Relaxed structures from a DFT study of O at the coincidence interface of Cu(111) with O-terminated α-quartz SiO2(0001)

They can include metastable forms and reference structures, such as a clean host or a free molecule. Learned potentials proposed many of the starting structures, and made any amorphous part.

A slab (Cu87O37Si15), relaxed in r2SCAN with the first 21 atoms held:
139
Lattice="7.585 4.3792 0 -7.585 4.3792 0 0 0 38.24" pbc="T T F"
Si -5.202 5.273 15.037
Si -0.145 5.273 15.037
Si 4.911 5.273 15.037
O -5.682 3.957 15.834
O -0.626 3.957 15.834
O 4.431 3.957 15.834
O -2.486 2.061 16.173
O 2.571 2.061 16.173
O 0.042 6.44 16.173
Cu -2.304 3.803 17.198
Cu 2.752 3.803 17.198
Cu 0.224 8.182 17.198
Cu -1.096 1.52 17.548
Cu -3.625 5.899 17.548
Cu 1.432 5.899 17.548
Cu 1.357 1.556 17.64
Cu -4.838 3.718 17.564
Cu 0.218 3.717 17.564
Cu 5.275 3.717 17.564
Cu -1.172 5.935 17.64
Cu 3.885 5.936 17.64
O -0.528 1.846 6.503
O -3.057 6.225 6.503
O 2 6.225 6.503
O -0.758 3.024 7.579
O 4.299 3.024 7.58
O 1.77 7.404 7.58
Si -0.221 1.568 8.067
Si -2.749 5.947 8.067
Si 2.307 5.947 8.067
O 1.271 1.401 8.599
O -1.257 5.78 8.598
O 3.8 5.78 8.599
O -3.754 5.07 8.973
O 1.303 5.07 8.973
O 6.359 5.07 8.973
Si -5.202 5.305 9.664
Si -0.146 5.305 9.664
Si 4.911 5.305 9.664
O -5.661 3.916 10.356
O -0.604 3.916 10.356
O 4.452 3.916 10.356
O -2.516 2.097 10.774
O 2.541 2.097 10.774
O 0.012 6.476 10.774
Si -1.569 3.215 11.454
Si 3.488 3.215 11.454
Si 0.959 7.594 11.454
O -2.507 4.339 12.132
O 2.549 4.339 12.132
O 0.021 8.718 12.132
O -0.624 2.504 12.557
O -3.152 6.883 12.557
O 1.904 6.883 12.557
Si -0.14 1.124 13.243
Si -2.668 5.504 13.243
Si 2.389 5.504 13.243
O 1.289 1.38 13.95
O -1.239 5.76 13.95
O 3.817 5.76 13.95
O -3.767 5.027 14.327
O 1.29 5.026 14.327
O 6.346 5.026 14.327
Cu 0.136 0.808 19.532
Cu -2.391 5.188 19.529
Cu 2.666 5.186 19.531
Cu 1.41 7.405 19.547
Cu -3.617 3.045 19.561
Cu -1.117 3.027 19.552
Cu 1.435 3.044 19.563
Cu 3.94 3.024 19.55
Cu -4.9 5.199 19.613
Cu 0.16 5.198 19.615
Cu 5.214 5.196 19.615
Cu -1.092 7.425 19.561
Cu -2.374 2.293 21.627
Cu 0.15 2.29 21.626
Cu 2.679 2.297 21.624
Cu -6.18 4.482 21.628
Cu -3.63 4.485 21.643
Cu -1.118 4.486 21.629
Cu 3.934 4.478 21.634
Cu -2.372 6.671 21.619
Cu 0.156 6.68 21.622
Cu 2.685 6.668 21.611
Cu 1.425 4.481 21.653
Cu 6.479 4.484 21.657
Cu -1.113 1.566 23.716
Cu 1.416 1.564 23.695
Cu 2.683 3.744 23.714
Cu -4.899 3.752 23.674
Cu -2.363 3.751 23.689
Cu 0.153 3.754 23.695
Cu 5.209 3.752 23.702
Cu 1.426 5.949 23.689
Cu 3.95 5.934 23.694
Cu -3.636 5.951 23.686
Cu -1.097 5.954 23.694
Cu 0.159 8.134 23.709
Cu -3.624 3.02 25.727
Cu -4.897 5.215 25.739
Cu -2.358 5.223 25.726
Cu 1.432 7.411 25.748
Cu 0.152 0.841 25.786
Cu -1.107 3.025 25.781
Cu 1.405 3.015 25.773
Cu 3.95 3.021 25.779
Cu 0.175 5.221 25.754
Cu 2.685 5.2 25.767
Cu 5.212 5.207 25.79
Cu -1.103 7.423 25.784
Cu -2.38 2.286 27.846
Cu 2.674 2.288 27.811
Cu -6.158 4.492 27.813
Cu -3.613 4.496 27.756
Cu -1.067 4.51 27.789
Cu -2.362 6.674 27.815
Cu 0.182 6.696 27.801
Cu 2.701 6.663 27.778
Cu 0.138 2.299 27.899
Cu 1.41 4.446 27.851
Cu 3.947 4.477 27.853
Cu 6.495 4.507 27.911
Cu -2.343 3.9 29.735
Cu -4.842 3.734 29.762
Cu 1.388 5.883 29.814
Cu -1.074 6.026 29.841
Cu 1.453 1.552 29.899
Cu 2.667 3.721 29.909
Cu 5.21 3.753 29.888
Cu 3.873 5.891 29.922
Cu -3.619 6.003 29.858
Cu -1.131 1.503 30.023
Cu 0.157 3.756 30.039
Cu 0.221 8.12 29.956
O -1.309 3.033 31.194
Cu -4.75 4.983 31.734
Cu 2.096 7.039 31.742
Cu -3.145 3.064 31.785

A slab (Cu86O37Si15), relaxed in r2SCAN with the first 21 atoms held:
138
Lattice="7.585 4.3792 0 -7.585 4.3792 0 0 0 38.24" pbc="T T F"
Si -5.202 5.273 15.037
Si -0.145 5.273 15.037
Si 4.911 5.273 15.037
O -5.682 3.957 15.834
O -0.626 3.957 15.834
O 4.431 3.957 15.834
O -2.486 2.061 16.173
O 2.571 2.061 16.173
O 0.042 6.44 16.173
Cu -2.304 3.803 17.198
Cu 2.752 3.803 17.198
Cu 0.224 8.182 17.198
Cu -1.096 1.52 17.548
Cu -3.625 5.899 17.548
Cu 1.432 5.899 17.548
Cu 1.357 1.556 17.64
Cu -4.838 3.718 17.564
Cu 0.218 3.717 17.564
Cu 5.275 3.717 17.564
Cu -1.172 5.935 17.64
Cu 3.885 5.936 17.64
O -0.528 1.846 6.505
O -3.056 6.225 6.505
O 2 6.225 6.505
O -0.756 3.024 7.582
O 4.3 3.024 7.582
O 1.771 7.403 7.582
Si -0.219 1.567 8.069
Si -2.748 5.947 8.069
Si 2.309 5.946 8.069
O 1.273 1.399 8.598
O -1.255 5.78 8.599
O 3.801 5.779 8.599
O -3.752 5.07 8.976
O 1.304 5.07 8.975
O 6.361 5.07 8.976
Si -5.201 5.305 9.665
Si -0.144 5.305 9.665
Si 4.912 5.305 9.665
O -5.659 3.917 10.358
O -0.603 3.917 10.357
O 4.454 3.917 10.357
O -2.516 2.098 10.774
O 2.54 2.099 10.774
O 0.013 6.477 10.774
Si -1.569 3.215 11.455
Si 3.488 3.215 11.455
Si 0.96 7.595 11.455
O -2.507 4.34 12.132
O 2.549 4.34 12.132
O 0.021 8.719 12.131
O -0.624 2.504 12.558
O -3.152 6.883 12.558
O 1.904 6.883 12.559
Si -0.14 1.125 13.243
Si -2.668 5.504 13.243
Si 2.389 5.504 13.243
O 1.289 1.381 13.95
O -1.239 5.76 13.949
O 3.818 5.76 13.95
O -3.767 5.026 14.327
O 1.29 5.026 14.328
O 6.346 5.026 14.327
Cu 0.137 0.807 19.528
Cu -1.118 3.025 19.547
Cu 3.937 3.024 19.549
Cu -2.392 5.185 19.53
Cu 2.666 5.187 19.53
Cu -3.619 3.043 19.563
Cu 1.437 3.043 19.561
Cu -4.901 5.198 19.616
Cu 0.158 5.199 19.615
Cu 5.214 5.197 19.612
Cu -1.091 7.422 19.561
Cu 1.409 7.405 19.551
Cu -2.373 2.293 21.624
Cu 0.154 2.288 21.614
Cu 2.679 2.294 21.632
Cu -6.181 4.48 21.633
Cu -3.635 4.48 21.649
Cu -1.121 4.479 21.626
Cu 1.426 4.483 21.646
Cu 3.935 4.478 21.627
Cu 6.48 4.479 21.645
Cu -2.377 6.664 21.615
Cu 0.152 6.675 21.631
Cu 2.68 6.669 21.617
Cu -1.104 1.561 23.691
Cu 1.415 1.562 23.702
Cu -2.37 3.747 23.695
Cu 2.685 3.75 23.705
Cu 5.209 3.743 23.683
Cu -4.91 3.753 23.692
Cu 0.158 3.753 23.682
Cu -3.642 5.94 23.7
Cu -1.111 5.939 23.694
Cu 1.42 5.949 23.699
Cu 3.949 5.94 23.684
Cu 0.153 8.13 23.713
Cu -3.642 3.024 25.739
Cu -1.095 3.022 25.742
Cu 5.217 5.201 25.737
Cu 0.161 0.829 25.789
Cu 1.422 3.026 25.765
Cu 3.947 3.014 25.76
Cu -4.911 5.211 25.778
Cu -2.378 5.204 25.76
Cu 0.161 5.216 25.754
Cu 2.688 5.221 25.759
Cu -1.113 7.394 25.765
Cu 1.416 7.409 25.782
Cu -2.358 2.285 27.751
Cu 0.167 2.301 27.825
Cu 2.681 2.313 27.845
Cu -3.656 4.471 27.834
Cu -1.09 4.493 27.795
Cu 1.434 4.49 27.819
Cu 3.949 4.462 27.796
Cu 6.474 4.469 27.823
Cu -2.373 6.657 27.823
Cu 0.137 6.666 27.84
Cu 2.685 6.696 27.836
Cu -6.143 4.472 27.899
Cu -1.067 1.539 29.842
Cu -2.297 3.691 29.753
Cu 1.346 5.929 29.837
Cu 4.042 5.908 29.751
Cu -3.663 6.009 29.844
Cu 1.419 1.601 29.883
Cu 5.214 3.738 29.884
Cu 0.169 3.756 29.881
Cu 0.121 8.112 29.879
Cu 2.685 3.84 29.985
Cu -1.185 5.898 29.979
Cu -4.935 3.768 30.073
Cu -3.123 4.638 31.696
Cu 2.803 6.118 31.69
O -4.544 3.526 32.018

A slab (Cu87O37Si15), relaxed in r2SCAN with the first 21 atoms held:
139
Lattice="7.585 4.3792 0 -7.585 4.3792 0 0 0 38.24" pbc="T T F"
Si -5.202 5.273 15.037
Si -0.145 5.273 15.037
Si 4.911 5.273 15.037
O -5.682 3.957 15.834
O -0.626 3.957 15.834
O 4.431 3.957 15.834
O -2.486 2.061 16.173
O 2.571 2.061 16.173
O 0.042 6.44 16.173
Cu -2.304 3.803 17.198
Cu 2.752 3.803 17.198
Cu 0.224 8.182 17.198
Cu -1.096 1.52 17.548
Cu -3.625 5.899 17.548
Cu 1.432 5.899 17.548
Cu 1.357 1.556 17.64
Cu -4.838 3.718 17.564
Cu 0.218 3.717 17.564
Cu 5.275 3.717 17.564
Cu -1.172 5.935 17.64
Cu 3.885 5.936 17.64
O -0.798 2.394 6.108
O -0.295 1.031 6.355
O -3.075 6.226 6.507
O 1.995 6.262 6.511
O -0.725 2.93 7.487
O 4.277 3.039 7.569
O 1.758 7.426 7.601
Si -0.203 1.418 7.961
Si -2.766 5.971 8.076
Si 2.295 5.964 8.074
O 1.248 1.391 8.621
O -1.269 5.802 8.595
O 3.788 5.79 8.601
O -3.763 5.088 8.982
O 1.284 5.073 8.956
O 6.34 5.063 8.95
Si -5.213 5.305 9.678
Si -0.16 5.31 9.659
Si 4.905 5.301 9.66
O -0.624 3.917 10.333
O 4.439 3.91 10.343
O -5.655 3.908 10.362
O -2.515 2.087 10.773
O 2.526 2.099 10.784
O 0.011 6.475 10.773
Si -1.569 3.211 11.447
Si 3.484 3.213 11.456
Si 0.957 7.591 11.459
O -2.507 4.333 12.129
O 2.552 4.343 12.132
O 0.019 8.719 12.127
O -0.613 2.506 12.543
O -3.146 6.879 12.548
O 1.898 6.881 12.563
Si -0.138 1.127 13.239
Si -2.666 5.5 13.24
Si 2.389 5.503 13.248
O 1.29 1.379 13.946
O -1.236 5.757 13.944
O 3.817 5.762 13.95
O -3.769 5.027 14.321
O 1.29 5.021 14.328
O 6.343 5.032 14.318
Cu 0.137 0.809 19.529
Cu -2.39 5.189 19.531
Cu 2.666 5.188 19.529
Cu 1.41 7.406 19.55
Cu -3.618 3.045 19.562
Cu -1.118 3.028 19.55
Cu 1.436 3.045 19.562
Cu 3.94 3.026 19.551
Cu -4.899 5.201 19.615
Cu 0.159 5.199 19.616
Cu 5.213 5.199 19.614
Cu -1.091 7.425 19.563
Cu -2.374 2.298 21.628
Cu 0.152 2.292 21.619
Cu 2.682 2.3 21.628
Cu -6.179 4.484 21.627
Cu -3.632 4.486 21.645
Cu -1.121 4.484 21.631
Cu 3.934 4.482 21.632
Cu 6.48 4.487 21.65
Cu -2.373 6.672 21.619
Cu 0.153 6.678 21.627
Cu 2.682 6.671 21.614
Cu 1.426 4.483 21.65
Cu -1.11 1.572 23.703
Cu 1.419 1.567 23.691
Cu -4.902 3.756 23.684
Cu -2.369 3.756 23.701
Cu 0.154 3.757 23.692
Cu 2.687 3.752 23.711
Cu 5.211 3.756 23.693
Cu -3.635 5.95 23.693
Cu -1.106 5.947 23.699
Cu 1.421 5.949 23.694
Cu 3.948 5.945 23.691
Cu 0.158 8.135 23.701
Cu -3.634 3.027 25.749
Cu -4.899 5.22 25.75
Cu 0.155 0.841 25.762
Cu -1.108 3.032 25.769
Cu 1.418 3.025 25.764
Cu 3.953 3.025 25.77
Cu -2.367 5.221 25.762
Cu 0.162 5.218 25.766
Cu 2.686 5.216 25.763
Cu 5.21 5.218 25.766
Cu -1.105 7.411 25.765
Cu 1.422 7.407 25.755
Cu -2.365 2.301 27.834
Cu 0.158 2.303 27.828
Cu 2.69 2.303 27.833
Cu -6.16 4.493 27.807
Cu -3.627 4.492 27.805
Cu -1.099 4.495 27.827
Cu 1.429 4.486 27.828
Cu 3.954 4.487 27.829
Cu 6.481 4.494 27.827
Cu -2.36 6.681 27.827
Cu 0.162 6.681 27.834
Cu 2.692 6.679 27.807
Cu -4.894 3.763 29.805
Cu -1.081 1.56 29.904
Cu 1.417 1.613 29.88
Cu -2.328 3.747 29.881
Cu 0.161 3.762 29.872
Cu 2.691 3.786 29.905
Cu 5.219 3.761 29.872
Cu -1.123 5.939 29.903
Cu 1.397 5.926 29.88
Cu 3.985 5.923 29.881
Cu -3.624 5.992 29.877
Cu 0.125 8.128 29.884
Cu -6.109 4.475 31.745
Cu -3.669 4.474 31.745
Cu 2.697 6.738 31.744

A slab (Cu86O37Si15), relaxed in r2SCAN with the first 21 atoms held:
138
Lattice="7.585 4.3792 0 -7.585 4.3792 0 0 0 38.24" pbc="T T F"
Si -5.202 5.273 15.037
Si -0.145 5.273 15.037
Si 4.911 5.273 15.037
O -5.682 3.957 15.834
O -0.626 3.957 15.834
O 4.431 3.957 15.834
O -2.486 2.061 16.173
O 2.571 2.061 16.173
O 0.042 6.44 16.173
Cu -2.304 3.803 17.198
Cu 2.752 3.803 17.198
Cu 0.224 8.182 17.198
Cu -1.096 1.52 17.548
Cu -3.625 5.899 17.548
Cu 1.432 5.899 17.548
Cu 1.357 1.556 17.64
Cu -4.838 3.718 17.564
Cu 0.218 3.717 17.564
Cu 5.275 3.717 17.564
Cu -1.172 5.935 17.64
Cu 3.885 5.936 17.64
O -0.528 1.844 6.504
O -3.056 6.226 6.505
O 2 6.224 6.505
O -0.757 3.023 7.58
O 4.3 3.024 7.583
O 1.77 7.403 7.582
Si -0.22 1.567 8.069
Si -2.748 5.946 8.069
Si 2.308 5.947 8.069
O 1.273 1.401 8.599
O -1.256 5.779 8.6
O 3.801 5.78 8.6
O -3.753 5.07 8.975
O 1.304 5.07 8.976
O 6.361 5.07 8.976
Si -5.201 5.305 9.665
Si -0.145 5.304 9.666
Si 4.912 5.305 9.665
O -5.661 3.916 10.357
O -0.603 3.916 10.357
O 4.453 3.917 10.357
O -2.516 2.097 10.775
O 2.541 2.097 10.775
O 0.012 6.476 10.775
Si -1.569 3.215 11.455
Si 3.488 3.215 11.455
Si 0.959 7.594 11.455
O -2.507 4.341 12.131
O 2.549 4.34 12.131
O 0.021 8.719 12.131
O -0.625 2.505 12.559
O -3.152 6.884 12.558
O 1.904 6.884 12.558
Si -0.14 1.125 13.244
Si -2.668 5.504 13.243
Si 2.389 5.504 13.243
O 1.289 1.381 13.95
O -1.239 5.76 13.949
O 3.818 5.76 13.949
O -3.767 5.027 14.327
O 1.29 5.026 14.327
O 6.346 5.026 14.327
Cu 0.136 0.808 19.531
Cu -2.391 5.187 19.53
Cu 2.664 5.185 19.529
Cu 1.41 7.404 19.548
Cu -3.62 3.042 19.563
Cu -1.12 3.026 19.55
Cu 1.435 3.042 19.563
Cu 3.938 3.024 19.55
Cu -4.899 5.197 19.613
Cu 0.158 5.198 19.614
Cu 5.212 5.199 19.615
Cu -1.092 7.424 19.563
Cu -2.375 2.295 21.631
Cu 0.147 2.289 21.623
Cu 2.679 2.293 21.625
Cu -6.18 4.48 21.623
Cu -3.63 4.482 21.646
Cu -1.121 4.482 21.629
Cu 3.933 4.478 21.629
Cu -2.375 6.671 21.619
Cu 0.153 6.677 21.624
Cu 2.682 6.664 21.615
Cu 1.421 4.479 21.651
Cu 6.476 4.485 21.654
Cu -1.117 1.569 23.72
Cu 1.412 1.559 23.688
Cu -4.901 3.749 23.677
Cu 2.681 3.738 23.702
Cu -2.363 3.75 23.703
Cu 0.147 3.752 23.701
Cu 5.204 3.755 23.702
Cu -3.635 5.946 23.691
Cu -1.102 5.949 23.69
Cu 1.418 5.942 23.691
Cu 3.952 5.933 23.692
Cu 0.156 8.136 23.698
Cu -3.624 3.014 25.732
Cu -4.906 5.213 25.736
Cu -2.351 5.224 25.737
Cu 2.686 5.191 25.738
Cu 1.418 7.406 25.741
Cu 0.147 0.84 25.775
Cu -1.109 3.025 25.813
Cu 1.406 3.007 25.759
Cu 3.943 3.019 25.777
Cu 0.156 5.219 25.773
Cu 5.21 5.212 25.81
Cu -1.102 7.421 25.757
Cu -3.6 4.504 27.734
Cu 2.688 6.635 27.737
Cu 2.664 2.275 27.843
Cu 1.415 4.45 27.791
Cu -6.167 4.487 27.814
Cu -2.344 6.697 27.79
Cu 0.164 6.703 27.843
Cu -2.397 2.309 27.894
Cu 0.166 2.275 27.885
Cu -1.107 4.496 27.855
Cu 3.941 4.479 27.857
Cu 6.502 4.487 27.885
Cu -4.776 3.688 29.638
Cu 1.418 5.844 29.786
Cu -3.549 5.999 29.785
Cu -1.159 1.594 29.9
Cu 0.144 3.737 29.876
Cu 2.684 3.721 29.897
Cu 5.222 3.773 29.876
Cu -1.08 5.961 29.895
Cu 1.418 1.553 30.017
Cu -2.37 3.808 29.985
Cu 3.901 5.918 29.991
Cu 0.169 8.137 30.02
O -6.359 4.585 31.594
Cu -4.465 4.937 31.638
Cu 1.916 7.162 31.636

A slab (Cu87O36Si15), relaxed in r2SCAN with the first 21 atoms held:
138
Lattice="7.585 4.3792 0 -7.585 4.3792 0 0 0 38.24" pbc="T T F"
Si -5.202 5.273 15.037
Si -0.145 5.273 15.037
Si 4.911 5.273 15.037
O -5.682 3.957 15.834
O -0.626 3.957 15.834
O 4.431 3.957 15.834
O -2.486 2.061 16.173
O 2.571 2.061 16.173
O 0.042 6.44 16.173
Cu -2.304 3.803 17.198
Cu 2.752 3.803 17.198
Cu 0.224 8.182 17.198
Cu -1.096 1.52 17.548
Cu -3.625 5.899 17.548
Cu 1.432 5.899 17.548
Cu 1.357 1.556 17.64
Cu -4.838 3.718 17.564
Cu 0.218 3.717 17.564
Cu 5.275 3.717 17.564
Cu -1.172 5.935 17.64
Cu 3.885 5.936 17.64
O -0.528 1.846 6.503
O -3.057 6.225 6.502
O 2 6.225 6.502
O -0.758 3.024 7.579
O 4.298 3.024 7.579
O 1.77 7.403 7.579
Si -0.221 1.568 8.067
Si -2.749 5.947 8.067
Si 2.307 5.947 8.067
O 1.271 1.401 8.598
O -1.257 5.78 8.598
O 3.799 5.78 8.598
O -3.754 5.07 8.973
O 1.302 5.07 8.973
O 6.359 5.07 8.973
Si -5.202 5.305 9.663
Si -0.146 5.305 9.663
Si 4.911 5.305 9.663
O -5.661 3.916 10.356
O -0.604 3.916 10.355
O 4.452 3.916 10.356
O -2.516 2.097 10.773
O 2.54 2.097 10.773
O 0.012 6.477 10.773
Si -1.569 3.215 11.454
Si 3.488 3.215 11.454
Si 0.959 7.594 11.454
O -2.507 4.339 12.132
O 2.549 4.339 12.132
O 0.021 8.718 12.132
O -0.623 2.504 12.557
O -3.152 6.883 12.557
O 1.904 6.882 12.557
Si -0.14 1.124 13.243
Si -2.668 5.504 13.243
Si 2.389 5.503 13.243
O -1.239 5.76 13.95
O 3.817 5.76 13.95
O 1.289 1.381 13.95
O -3.767 5.026 14.327
O 1.29 5.026 14.327
O 6.346 5.026 14.327
Cu 0.133 0.811 19.529
Cu -1.124 3.03 19.549
Cu -2.394 5.19 19.532
Cu 2.662 5.19 19.53
Cu 1.405 7.408 19.547
Cu -3.626 3.047 19.563
Cu 1.432 3.046 19.562
Cu 3.933 3.03 19.55
Cu -4.903 5.202 19.614
Cu 0.152 5.201 19.616
Cu 5.208 5.201 19.616
Cu -1.096 7.427 19.563
Cu -2.387 2.304 21.626
Cu 0.142 2.296 21.617
Cu 2.673 2.303 21.625
Cu -6.189 4.487 21.623
Cu -3.641 4.49 21.648
Cu -1.131 4.486 21.635
Cu 1.415 4.487 21.65
Cu 3.924 4.488 21.636
Cu 6.471 4.49 21.648
Cu -2.383 6.675 21.618
Cu 0.144 6.68 21.625
Cu 2.671 6.673 21.618
Cu -1.129 1.579 23.697
Cu 1.407 1.572 23.684
Cu -4.918 3.761 23.681
Cu -2.386 3.761 23.709
Cu 0.138 3.759 23.694
Cu 2.673 3.756 23.709
Cu 5.197 3.763 23.693
Cu -3.648 5.957 23.697
Cu -1.119 5.952 23.697
Cu 1.404 5.95 23.698
Cu 3.932 5.952 23.698
Cu 0.144 8.137 23.695
Cu 0.136 0.848 25.74
Cu -4.916 5.225 25.746
Cu -3.661 3.037 25.757
Cu -1.131 3.038 25.777
Cu 1.4 3.029 25.756
Cu 3.938 3.038 25.777
Cu -2.385 5.228 25.769
Cu 0.138 5.216 25.774
Cu 2.665 5.218 25.768
Cu 5.189 5.227 25.772
Cu -1.122 7.417 25.756
Cu 1.404 7.411 25.751
Cu -2.408 2.319 27.836
Cu 0.133 2.305 27.813
Cu 2.672 2.305 27.811
Cu -6.183 4.499 27.794
Cu -3.652 4.506 27.814
Cu 1.404 4.477 27.838
Cu 6.461 4.506 27.811
Cu -2.37 6.697 27.835
Cu 0.144 6.684 27.812
Cu 2.662 6.682 27.816
Cu -1.126 4.499 27.852
Cu 3.93 4.498 27.851
Cu 1.397 1.631 29.831
Cu -4.881 3.745 29.832
Cu 0.09 8.125 29.834
Cu -1.17 1.604 29.87
Cu -2.396 3.786 29.905
Cu 0.121 3.757 29.902
Cu 2.676 3.757 29.905
Cu 5.195 3.786 29.899
Cu 1.398 5.914 29.874
Cu -3.618 5.983 29.87
Cu -1.113 5.954 29.905
Cu 3.911 5.953 29.905
Cu 0.169 0.835 31.725
Cu -4.969 5.214 31.724
Cu 1.392 7.473 31.726
